Relaxed structures from a DFT study of these cases:
- an In vacancy with added H near the interface of amorphous Al2O3 on amorphous In3GaZn2O8
- an In vacancy near the interface of amorphous Al2O3 on amorphous In3GaZn2O8

They can include metastable forms and reference structures, such as a clean host or a free molecule. Learned potentials proposed many of the starting structures, and made any amorphous part.

A periodic cell (Al52Ga10HIn29O158Zn20, charge +2, net moment 2 μB), relaxed in r2SCAN:
270
Lattice="11 0 0 0 11 0 0 0 26.1985" pbc="T T T"
O 7.528 9.48 0.249
O 0.328 10.071 0.212
In 8.26 3.526 0.383
In 2.547 3.754 0.656
O 5.554 7.156 0.664
Zn 6.934 0.255 0.791
Zn 3.593 0.354 0.771
In 9.397 9.137 1.049
O 9.202 5.193 1.053
Ga 5.723 5.26 1.076
In 3.47 7.461 1.115
O 5.958 3.205 1.18
O 1.319 7.74 1.175
O 3.841 5.226 1.448
In 0.068 6.049 1.4
Zn 0.054 2.414 1.632
O 9.183 2.256 1.722
O 3.261 9.696 1.751
O 3.284 2.046 1.938
Zn 1.323 9.723 1.959
O 1.035 3.967 2.3
O 5.862 0.149 2.422
O 9.414 7.527 2.392
O 8.851 10.565 2.532
O 0.857 0.788 2.609
Zn 8.431 5.767 2.734
In 5.309 2.147 2.824
O 6.499 5.626 2.816
O 3.911 7.284 3.198
Zn 4.061 5.205 3.438
Ga 10.299 0.093 3.529
Ga 2.334 1.548 3.492
Zn 8.857 2.755 3.52
O 0.535 6.513 3.62
O 0.22 9.438 3.633
In 4.228 9.476 3.586
O 7.142 2.022 3.982
O 9.417 4.519 4.054
Ga 10.174 7.754 4.082
In 7.243 10.7 4.056
O 3.629 0.442 4.288
O 4.679 3.561 4.265
In 0.616 4.45 4.332
Zn 2.273 7.14 4.302
O 6.091 8.977 4.273
O 10.045 1.527 4.638
In 6.338 6.919 4.559
O 1.747 2.572 4.923
O 2.593 5.296 4.852
O 8.494 7.109 4.968
O 2.841 8.788 5.214
Zn 1.076 9.529 5.408
O 8.886 10.12 5.398
In 6.311 2.972 5.657
O 6.804 5.061 5.853
O 10.806 8.069 5.896
Zn 4.409 0.508 6.046
O 6.532 0.561 6.058
In 8.934 5.059 6.061
In 3.15 3.855 6.163
O 4.971 6.946 6.159
In 8.954 0.99 6.334
O 0.084 4.821 6.387
Zn 1.077 1.623 6.525
O 4.546 2.359 6.648
In 8.845 8.407 6.739
O 8.163 3.005 6.775
O 0.968 10.721 6.888
Zn 0.366 6.58 7.102
In 3.794 8.308 7.09
Zn 5.742 5.679 7.371
O 10.437 2.136 7.508
O 4.327 10.317 7.6
O 9.297 6.458 7.671
O 2.087 2.8 7.75
O 7.125 8.747 7.785
O 1.725 7.81 7.901
O 4.148 4.698 8.04
In 6.445 10.756 8.044
O 8.456 0.462 8.335
Ga 0.905 9.514 8.257
In 4.067 2.588 8.703
In 8.076 2.539 8.842
O 10.165 9.199 8.871
O 6.1 1.822 8.954
In 0.437 3.24 9.085
O 6.449 5.865 9.234
O 4.322 7.948 9.171
Zn 8.546 5.652 9.258
In 6.519 7.996 9.635
O 9.398 3.944 9.659
O 1.872 9.706 9.832
Zn 2.254 7.62 9.922
In 4.036 10.05 9.934
O 3.474 1.094 10.003
O 0.018 1.309 9.954
In 4.45 5.443 10.036
In 9.418 0.015 10.145
O 6.154 10.05 10.114
O 1.903 3.915 10.366
Ga 10.156 8.075 10.387
O 8.507 7.232 10.455
Zn 1.661 0.551 10.558
O 0.497 6.909 10.627
O 4.652 3.433 10.687
O 8.104 1.609 10.862
Zn 5.996 1.772 10.909
O 3.152 6.485 11.207
Ga 3.053 2.897 11.566
O 9.96 9.562 11.56
In 1.428 5.403 11.896
O 6.22 7.3 11.851
In 9.174 2.911 12.032
O 3.735 9.862 12.034
O 2.052 1.474 12.199
Zn 8.188 6.385 12.192
O 10.828 4.007 12.412
O 7.928 4.577 12.561
O 5.44 1.339 12.66
O 5.989 8.246 12.741
O 2.908 4.153 12.889
Zn 5.293 10.434 12.922
H 3.712 7.012 13.201
O 10.069 1.324 13.257
O 8.69 7.746 13.447
Ga 9.981 9.101 13.351
Ga 0.895 1.444 13.583
In 2.49 9.39 13.555
O 0.636 8.378 13.739
O 0.883 5.698 14.014
O 3.462 7.535 13.975
Ga 5.956 2.16 14.18
Al 10.982 4.23 14.151
O 7.797 2.469 14.337
O 5.744 3.982 14.29
Al 7.575 4.302 14.282
Zn 3.881 4.509 14.394
O 1.397 10.941 14.495
O 6.285 10.279 14.58
O 0.922 2.871 14.733
In 7.146 8.364 14.68
O 9.441 9.97 14.886
O 9.43 4.548 14.956
Al 0.736 7.11 14.976
In 9.185 1.102 15.21
O 7.321 5.811 15.338
O 3.077 9.339 15.649
O 5.273 1.556 15.833
O 4.06 5.769 15.919
O 10.189 7.276 15.869
Al 3.652 7.619 15.883
Al 9.009 5.957 15.996
O 5.613 7.669 15.978
Al 6.12 0.009 16.198
O 1.931 6.877 16.21
Al 1.86 10.507 16.212
O 3.026 3.522 16.266
Al 5.783 5.843 16.41
Al 9.771 8.984 16.369
Al 1.242 2.638 16.507
O 7.78 0.418 16.706
O 10.393 2.059 16.686
Al 2.367 5.181 16.701
O 8.074 8.498 16.664
O 2.077 1.128 16.832
Al 4.559 2.844 16.919
O 0.327 9.718 16.91
O 0.639 4.321 16.998
O 5.77 4.156 17.187
Al 9.787 3.55 17.444
O 5.494 9.847 17.369
O 8.889 5.124 17.529
Al 6.527 8.274 17.53
O 8.047 2.858 17.838
O 3.859 7.756 17.868
O 6.625 6.398 17.975
Al 7.266 4.427 18.139
O 2.611 10.255 18.179
Al 7.899 1.189 18.312
O 4.232 2.006 18.408
O 2.545 5.302 18.449
Al 4.101 9.411 18.363
Al 2.554 1.124 18.683
Al 0.856 9.625 18.653
O 1.43 2.575 18.752
Al 2.713 6.963 18.959
Al 1.117 4.372 19.115
O 6.471 0.59 19.166
O 10.209 3.486 19.209
O 1.331 8.006 19.155
O 10.148 9.096 19.226
O 9.333 0.854 19.314
O 6.806 8.551 19.268
O 0.033 5.755 19.442
O 0.809 0.209 19.54
Al 10.891 1.834 19.525
Al 7.206 6.814 19.712
O 7.5 4.756 19.881
Al 10.665 7.448 19.902
Al 5.079 1.562 19.952
Al 9.431 5.05 19.981
O 8.921 6.824 20.032
O 4.522 9.384 20.148
Al 9.465 10.339 20.248
Al 6.369 10.012 20.316
O 3.357 0.905 20.372
O 3.421 6.792 20.557
O 1.833 4.311 20.899
O 5.919 6.414 20.886
O 5.892 2.867 20.953
O 7.967 10.223 21.081
O 0.439 1.905 21.258
Al 6.106 4.662 21.341
Al 4.809 7.788 21.314
O 5.56 0.4 21.392
Al 0.946 0.192 21.457
O 2.082 9.842 21.548
Al 3.788 10.523 21.48
O 0.142 7.445 21.618
O 9.825 4.645 21.652
Al 2.924 5.51 21.654
O 10.409 10.393 21.718
O 6.145 8.82 21.982
Al 1.354 3.098 22.095
O 4.342 4.594 22.223
Al 6.473 1.724 22.3
Al 1.688 8.166 22.396
Al 0.091 5.772 22.544
O 3.602 8.264 22.6
O 8.141 2.293 22.696
Al 7.541 9.586 22.673
O 7.16 4.861 22.842
O 1.864 6.309 22.814
O 2.746 2.411 23.006
Al 8.792 4.085 22.985
O 0.628 4.049 23.341
O 3.966 10.92 23.298
O 0.988 0.423 23.431
Al 10.433 10.002 23.425
Al 4.109 3.414 23.53
O 8.96 8.901 23.483
O 7.019 0.09 23.597
O 5.561 2.409 23.695
O 9.804 5.895 23.788
Al 2.627 0.856 23.882
O 0.726 8.812 23.866
O 4.97 6.426 24.125
Al 4.106 7.895 24.229
Al 8.476 1.456 24.255
Al 6.521 5.755 24.255
Al 9.214 7.381 24.433
Al 5.386 10.793 24.364
O 9.803 0.315 24.568
O 9.317 3.367 24.611
O 5.343 9.09 24.838
O 7.52 7.109 24.865
Al 0.047 3.845 24.967
O 3.973 3.396 25.315
Al 0.5 0.608 25.359
O 2.782 8.038 25.366
O 2.32 0.612 25.559
Al 5.657 2.602 25.606
O 6.561 4.593 25.595
Al 0.993 8.408 25.629
O 7.431 1.792 25.669
O 5.159 0.771 25.836
O 10.241 7.759 25.814
Al 6.508 8.203 25.847
O 0.434 2.328 25.874
O 0.982 4.951 25.985

A periodic cell (Al52Ga10HIn29O158Zn20), relaxed in r2SCAN:
270
Lattice="11 0 0 0 11 0 0 0 26.1985" pbc="T T T"
O 7.528 9.482 0.243
O 0.331 10.076 0.207
In 8.249 3.53 0.379
O 5.548 7.155 0.636
In 2.544 3.768 0.652
Zn 6.951 0.248 0.85
Zn 3.583 0.374 0.787
O 9.204 5.201 1.027
Ga 5.721 5.264 1.074
In 3.47 7.475 1.117
In 9.389 9.132 1.075
O 5.95 3.204 1.171
O 1.317 7.743 1.166
O 3.84 5.236 1.436
In 0.075 6.044 1.42
Zn 0.04 2.442 1.632
O 9.169 2.27 1.72
O 3.261 9.706 1.747
O 3.271 2.071 1.929
Zn 1.325 9.733 1.964
O 1.016 4.007 2.283
O 5.843 0.159 2.446
O 9.422 7.518 2.401
O 8.819 10.571 2.534
O 0.854 0.81 2.574
Zn 8.436 5.763 2.727
In 5.302 2.16 2.836
O 6.504 5.644 2.795
O 3.914 7.301 3.182
Zn 4.091 5.234 3.443
Ga 10.287 0.121 3.494
Ga 2.315 1.577 3.493
Zn 8.837 2.779 3.53
O 0.548 6.541 3.619
O 0.202 9.464 3.616
In 4.254 9.502 3.587
O 7.134 2.032 3.979
O 9.412 4.544 4.043
Ga 10.169 7.76 4.107
O 4.704 3.588 4.244
O 6.128 8.97 4.218
In 7.234 10.748 4.152
O 3.588 0.454 4.277
In 0.629 4.471 4.337
Zn 2.289 7.163 4.314
O 10.047 1.558 4.578
In 6.374 6.928 4.584
O 2.62 5.323 4.839
O 1.755 2.619 4.908
O 8.507 7.157 4.992
O 2.867 8.809 5.201
Zn 1.097 9.55 5.386
O 8.874 10.2 5.485
In 6.303 2.968 5.673
O 6.817 5.091 5.848
O 10.804 8.125 5.897
O 6.372 0.531 6.02
Zn 4.333 0.56 6.063
In 8.948 5.046 6.084
In 3.155 3.945 6.221
O 4.978 6.975 6.158
O 0.097 4.904 6.334
In 9.187 1.055 6.42
Zn 1.134 1.671 6.557
O 4.526 2.419 6.649
O 8.128 2.99 6.755
In 8.846 8.449 6.799
O 1.032 10.738 6.86
Zn 0.366 6.628 7.102
In 3.82 8.346 7.105
Zn 5.765 5.721 7.39
O 10.535 2.118 7.543
O 4.281 10.363 7.623
O 9.313 6.475 7.669
O 2.134 2.865 7.753
O 1.74 7.848 7.879
O 7.116 8.765 7.861
In 6.423 10.776 8.028
O 4.185 4.755 8.086
Ga 0.924 9.552 8.242
O 8.431 0.463 8.339
In 4.064 2.646 8.735
In 8.055 2.545 8.822
O 10.178 9.231 8.848
O 6.074 1.828 8.932
In 0.426 3.121 9.102
O 6.496 5.899 9.227
O 4.329 8.029 9.179
Zn 8.564 5.678 9.273
O 9.364 3.942 9.678
In 6.517 8.053 9.765
O 1.834 9.752 9.841
Zn 2.283 7.612 9.87
In 3.993 10.107 9.938
O 3.4 1.145 10.013
In 4.591 5.468 10.141
In 9.398 0.031 10.154
O 6.116 10.137 10.172
O 10.912 1.408 10.331
O 1.885 3.838 10.368
O 8.549 7.269 10.428
Ga 10.185 8.094 10.374
O 0.522 6.93 10.601
Zn 1.607 0.559 10.66
O 4.689 3.43 10.723
O 8.063 1.615 10.855
Zn 6.011 1.738 10.912
O 3.128 6.449 11.116
Ga 3.059 2.884 11.578
O 9.974 9.563 11.564
O 6.179 7.17 11.766
In 9.281 2.929 11.868
In 1.447 5.394 11.854
O 3.709 9.829 12.038
Zn 8.049 6.414 12.141
O 2.123 1.457 12.293
O 10.881 4.019 12.398
O 8.001 4.559 12.533
O 5.44 1.27 12.654
O 5.859 8.154 12.821
Zn 5.399 10.316 12.802
O 2.921 4.18 12.873
O 10.053 1.399 13.291
Ga 9.987 9.054 13.34
H 4.394 7.569 13.453
O 8.728 7.682 13.458
Ga 0.89 1.425 13.605
In 2.508 9.298 13.552
O 0.65 8.326 13.756
O 0.904 5.663 14.033
O 3.588 7.337 13.983
Ga 5.861 2.209 14.137
Al 10.992 4.201 14.134
Zn 4.024 5.046 14.056
O 5.721 4.055 14.183
Al 7.584 4.277 14.23
O 7.698 2.471 14.427
O 1.372 10.88 14.469
In 7.104 8.319 14.586
O 6.275 10.245 14.567
O 0.92 2.853 14.761
O 9.462 9.969 14.858
O 9.448 4.512 14.965
Al 0.717 7.06 14.993
In 9.14 1.117 15.188
O 7.321 5.767 15.334
O 3.056 9.292 15.64
O 5.23 1.551 15.804
O 10.185 7.243 15.891
Al 3.664 7.586 15.909
O 4.068 5.717 15.953
Al 9.002 5.921 15.981
O 5.608 7.633 15.979
Al 6.099 0.004 16.149
O 1.949 6.84 16.196
Al 1.818 10.469 16.17
Al 9.75 8.966 16.323
O 2.959 3.46 16.389
Al 5.793 5.8 16.405
Al 1.246 2.615 16.526
O 8.061 8.482 16.619
O 7.755 0.397 16.698
O 10.376 2.023 16.703
Al 2.403 5.135 16.683
O 2.033 1.067 16.84
Al 4.527 2.822 16.902
O 0.311 9.675 16.909
O 0.604 4.292 17.058
O 5.766 4.116 17.187
O 5.482 9.841 17.347
Al 9.786 3.53 17.433
O 8.877 5.1 17.532
Al 6.53 8.267 17.489
O 8.043 2.83 17.854
O 3.853 7.743 17.874
O 6.622 6.373 17.97
Al 7.261 4.392 18.132
O 2.605 10.221 18.207
Al 7.891 1.158 18.298
O 4.234 1.952 18.398
O 2.53 5.294 18.445
Al 4.106 9.398 18.357
Al 0.845 9.598 18.645
Al 2.548 1.09 18.669
O 1.423 2.537 18.767
Al 2.7 6.947 18.951
Al 1.092 4.353 19.065
O 6.473 0.56 19.179
O 10.194 3.462 19.217
O 1.315 7.98 19.156
O 6.801 8.538 19.242
O 10.139 9.072 19.242
O 9.319 0.83 19.317
O 0.785 0.176 19.547
Al 10.88 1.811 19.516
O 0.018 5.734 19.453
Al 7.193 6.8 19.687
Al 5.071 1.53 19.942
O 7.484 4.726 19.881
Al 10.65 7.426 19.901
Al 9.418 5.025 19.974
O 8.904 6.8 20.032
O 4.525 9.364 20.149
Al 6.37 9.991 20.304
Al 9.464 10.323 20.251
O 3.345 0.882 20.379
O 3.412 6.782 20.552
O 5.877 2.841 20.949
O 1.822 4.295 20.887
O 5.911 6.398 20.87
O 7.963 10.198 21.082
O 0.426 1.884 21.259
Al 6.103 4.644 21.321
Al 4.804 7.77 21.308
Al 0.938 0.174 21.445
O 5.551 0.373 21.397
Al 3.781 10.498 21.483
Al 2.913 5.49 21.636
O 0.131 7.429 21.618
O 2.072 9.823 21.553
O 9.801 4.636 21.658
O 10.401 10.383 21.727
O 6.148 8.79 21.981
Al 1.346 3.085 22.08
O 4.335 4.577 22.209
Al 6.457 1.701 22.293
Al 1.679 8.148 22.394
Al 0.085 5.758 22.539
O 3.6 8.26 22.594
O 8.127 2.266 22.69
Al 7.536 9.569 22.673
O 7.149 4.842 22.833
O 1.863 6.294 22.803
O 2.737 2.399 22.999
Al 8.767 4.041 22.967
O 0.622 4.035 23.33
O 3.958 10.909 23.305
O 0.98 0.405 23.438
Al 10.436 10 23.433
Al 4.104 3.401 23.52
O 8.959 8.899 23.486
O 7.013 0.076 23.598
O 5.553 2.39 23.691
O 9.834 5.902 23.807
Al 2.617 0.848 23.882
O 0.72 8.795 23.865
O 4.97 6.422 24.095
Al 6.519 5.75 24.244
Al 4.106 7.89 24.223
Al 8.455 1.432 24.258
Al 9.22 7.381 24.439
Al 5.38 10.791 24.374
O 9.794 0.313 24.571
O 9.3 3.367 24.596
O 5.346 9.084 24.828
O 7.52 7.107 24.851
Al 0.029 3.863 24.957
O 3.97 3.396 25.303
Al 0.492 0.619 25.367
O 2.783 8.041 25.359
O 2.314 0.636 25.563
Al 5.647 2.589 25.611
O 6.557 4.594 25.585
Al 0.988 8.41 25.634
O 7.422 1.782 25.672
O 5.15 0.767 25.841
O 10.23 7.778 25.823
Al 6.513 8.204 25.839
O 0.408 2.341 25.865
O 0.981 4.961 25.97

A periodic cell (Al52Ga10HIn29O158Zn20, charge +3, net moment 1 μB), relaxed in r2SCAN:
270
Lattice="11 0 0 0 11 0 0 0 26.1985" pbc="T T T"
In 8.171 3.575 0.247
O 0.322 10.08 0.213
O 7.527 9.476 0.254
O 5.532 7.183 0.642
In 2.565 3.776 0.666
Zn 6.875 0.199 0.833
Zn 3.538 0.361 0.78
O 5.945 3.196 1.122
Ga 5.712 5.305 1.068
In 3.464 7.495 1.134
In 9.4 9.149 1.066
O 9.277 5.017 1.214
O 1.312 7.755 1.184
O 3.842 5.244 1.45
In 0.136 6.033 1.464
Zn 0.127 2.41 1.647
O 9.223 2.549 1.749
O 3.246 9.706 1.761
O 3.262 2.058 1.933
Zn 1.309 9.744 1.966
O 1.048 4 2.318
O 9.447 7.48 2.359
O 5.819 0.159 2.454
O 8.847 10.689 2.466
O 0.84 0.808 2.62
In 5.304 2.174 2.801
O 6.516 5.64 2.777
Zn 8.437 5.77 2.827
O 3.937 7.292 3.201
Ga 2.326 1.571 3.516
Zn 4.072 5.209 3.452
Ga 10.269 0.093 3.573
Zn 8.835 2.809 3.608
O 0.566 6.524 3.639
O 0.182 9.444 3.612
In 4.25 9.505 3.592
O 7.139 2.032 3.954
O 9.427 4.551 4.104
Ga 10.183 7.743 4.087
In 7.22 10.764 4.126
O 4.694 3.56 4.235
O 6.127 8.984 4.229
O 3.573 0.435 4.303
Zn 2.314 7.146 4.334
In 0.636 4.455 4.373
In 6.335 6.934 4.549
O 10.049 1.589 4.592
O 1.757 2.604 4.939
O 2.624 5.307 4.872
O 8.499 7.156 4.937
O 2.864 8.801 5.211
Zn 1.099 9.534 5.382
O 8.907 10.226 5.403
In 6.293 2.959 5.654
O 6.819 5.079 5.783
O 10.794 8.116 5.889
O 6.385 0.535 6.019
Zn 4.337 0.544 6.07
In 8.94 5.026 6.125
O 4.955 6.958 6.139
In 3.128 3.909 6.241
In 9.161 1.061 6.421
O 0.105 4.869 6.381
Zn 1.117 1.65 6.568
O 4.527 2.408 6.657
In 8.831 8.436 6.725
O 8.098 2.991 6.782
O 1.002 10.72 6.859
Zn 0.358 6.615 7.085
In 3.812 8.327 7.101
Zn 5.746 5.668 7.311
O 10.518 2.106 7.55
O 4.274 10.343 7.647
O 9.323 6.488 7.663
O 2.135 2.819 7.792
O 7.111 8.746 7.789
O 1.724 7.833 7.872
In 6.429 10.754 8.013
O 4.189 4.726 8.127
Ga 0.902 9.536 8.233
O 8.431 0.441 8.342
In 4.073 2.591 8.733
In 8.044 2.522 8.842
O 10.18 9.205 8.886
O 6.063 1.774 8.964
In 0.401 3.121 9.094
O 6.576 5.857 9.076
O 4.275 7.948 9.204
Zn 8.591 5.655 9.252
O 9.359 3.921 9.711
In 6.533 7.984 9.67
Zn 2.264 7.605 9.819
O 1.847 9.741 9.828
In 3.998 10.087 9.93
O 3.382 1.143 10.091
In 4.733 5.368 10.115
O 6.107 10.035 10.113
In 9.389 0.001 10.16
O 10.883 1.412 10.349
O 1.857 3.817 10.404
Ga 10.188 8.054 10.391
O 8.535 7.236 10.469
Zn 1.551 0.546 10.613
O 0.574 6.909 10.635
O 4.689 3.379 10.737
O 8.044 1.581 10.877
Zn 6.016 1.711 10.948
O 3.173 6.422 11.186
O 6.026 6.61 11.489
Ga 3.052 2.775 11.555
O 9.984 9.533 11.575
H 3.669 7.023 11.776
In 9.24 2.902 11.915
In 1.377 5.305 11.881
O 3.716 9.589 12.042
Zn 8.056 6.361 12.176
O 2.114 1.314 12.339
O 10.828 4.01 12.485
O 7.977 4.517 12.589
O 5.336 7.246 12.604
O 5.37 1.227 12.675
O 2.883 4.093 12.844
O 6.082 8.415 12.842
Zn 5.319 10.307 12.909
O 10.03 1.374 13.303
Ga 9.961 9.021 13.343
In 2.321 9.697 13.443
O 8.725 7.635 13.493
Ga 0.838 1.516 13.608
O 0.686 8.389 13.723
O 0.931 5.709 14.058
Ga 5.931 2.076 14.179
Al 10.969 4.261 14.215
O 5.71 3.914 14.257
Al 7.549 4.243 14.283
Zn 3.869 4.447 14.348
O 7.742 2.43 14.44
O 1.269 0.002 14.592
O 6.332 10.374 14.633
In 7.188 8.452 14.674
O 0.931 2.91 14.775
O 9.416 9.927 14.871
O 9.429 4.525 15.043
Al 0.729 7.142 14.988
In 9.166 1.087 15.227
O 7.291 5.786 15.317
O 3.054 9.256 15.444
O 4.04 5.878 15.773
O 5.253 1.562 15.877
O 10.197 7.279 15.882
Al 8.968 5.988 15.986
O 5.593 7.722 15.985
Al 3.663 7.685 16.113
Al 6.135 0.047 16.249
O 3.042 3.578 16.25
O 1.949 6.945 16.21
Al 1.882 10.494 16.228
Al 5.769 5.876 16.348
Al 9.77 8.983 16.375
Al 1.232 2.648 16.544
O 10.388 2.07 16.718
Al 2.34 5.21 16.662
O 8.081 8.472 16.675
O 7.806 0.4 16.766
O 2.11 1.14 16.818
Al 4.555 2.876 16.912
O 0.338 9.703 16.899
O 0.641 4.364 16.988
O 5.729 4.217 17.164
Al 9.747 3.59 17.399
O 5.471 9.862 17.387
O 8.862 5.172 17.542
Al 6.532 8.292 17.534
O 8.01 2.894 17.831
O 3.846 7.796 17.934
O 6.592 6.431 17.964
Al 7.233 4.475 18.12
O 2.62 10.231 18.094
Al 7.896 1.228 18.334
O 4.224 2.055 18.414
O 2.538 5.341 18.416
Al 4.122 9.454 18.437
Al 0.839 9.636 18.639
Al 2.553 1.148 18.658
O 1.428 2.604 18.698
Al 2.682 6.973 19.001
Al 1.096 4.404 19.076
O 6.461 0.61 19.18
O 10.203 3.517 19.172
O 1.321 8.034 19.167
O 10.132 9.122 19.212
O 9.328 0.883 19.331
O 6.793 8.577 19.276
O 0.024 5.786 19.436
O 0.839 0.237 19.485
Al 10.885 1.861 19.478
Al 7.19 6.832 19.709
Al 5.07 1.582 19.942
O 7.472 4.785 19.869
Al 10.644 7.472 19.905
Al 9.418 5.068 19.964
O 8.906 6.845 20.038
O 4.516 9.4 20.188
Al 9.442 10.357 20.242
O 3.362 0.89 20.338
Al 6.364 10.032 20.337
O 3.412 6.802 20.577
O 5.886 2.889 20.942
O 1.819 4.327 20.876
O 5.909 6.436 20.893
O 7.958 10.242 21.097
O 0.445 1.92 21.213
Al 6.098 4.684 21.326
Al 0.943 0.212 21.417
O 5.552 0.424 21.413
Al 4.799 7.792 21.351
O 2.071 9.862 21.538
Al 3.774 10.538 21.495
O 9.805 4.643 21.641
O 0.143 7.465 21.61
Al 2.911 5.508 21.658
O 10.415 10.408 21.687
O 6.136 8.83 21.996
Al 1.335 3.115 22.075
O 4.332 4.589 22.212
Al 6.448 1.769 22.278
Al 1.68 8.175 22.397
Al 0.08 5.788 22.532
O 3.582 8.291 22.611
O 8.122 2.262 22.738
Al 7.546 9.565 22.674
O 7.15 4.85 22.831
O 1.855 6.313 22.812
O 2.731 2.417 22.982
Al 8.779 4.062 22.974
O 0.614 4.049 23.337
O 3.938 10.934 23.302
O 0.957 0.436 23.419
Al 10.456 10.018 23.397
Al 4.096 3.416 23.52
O 8.983 8.919 23.454
O 7.014 0.04 23.638
O 5.545 2.395 23.702
O 9.82 5.954 23.767
Al 2.593 0.873 23.875
O 0.727 8.821 23.867
O 4.966 6.44 24.063
Al 8.359 1.284 24.238
Al 6.525 5.797 24.216
Al 4.081 7.89 24.236
Al 9.226 7.42 24.416
Al 5.352 10.772 24.358
O 9.78 0.29 24.562
O 9.299 3.496 24.627
O 7.52 7.153 24.828
O 5.318 9.084 24.839
Al 0.037 3.861 24.97
O 3.958 3.385 25.304
Al 0.465 0.616 25.357
O 2.765 8.03 25.374
O 2.287 0.655 25.555
Al 5.592 2.526 25.61
O 6.565 4.702 25.606
Al 0.978 8.409 25.635
O 7.421 1.753 25.683
O 5.127 0.736 25.84
O 10.224 7.769 25.824
Al 6.502 8.216 25.835
O 0.351 2.325 25.883
O 0.983 4.948 26
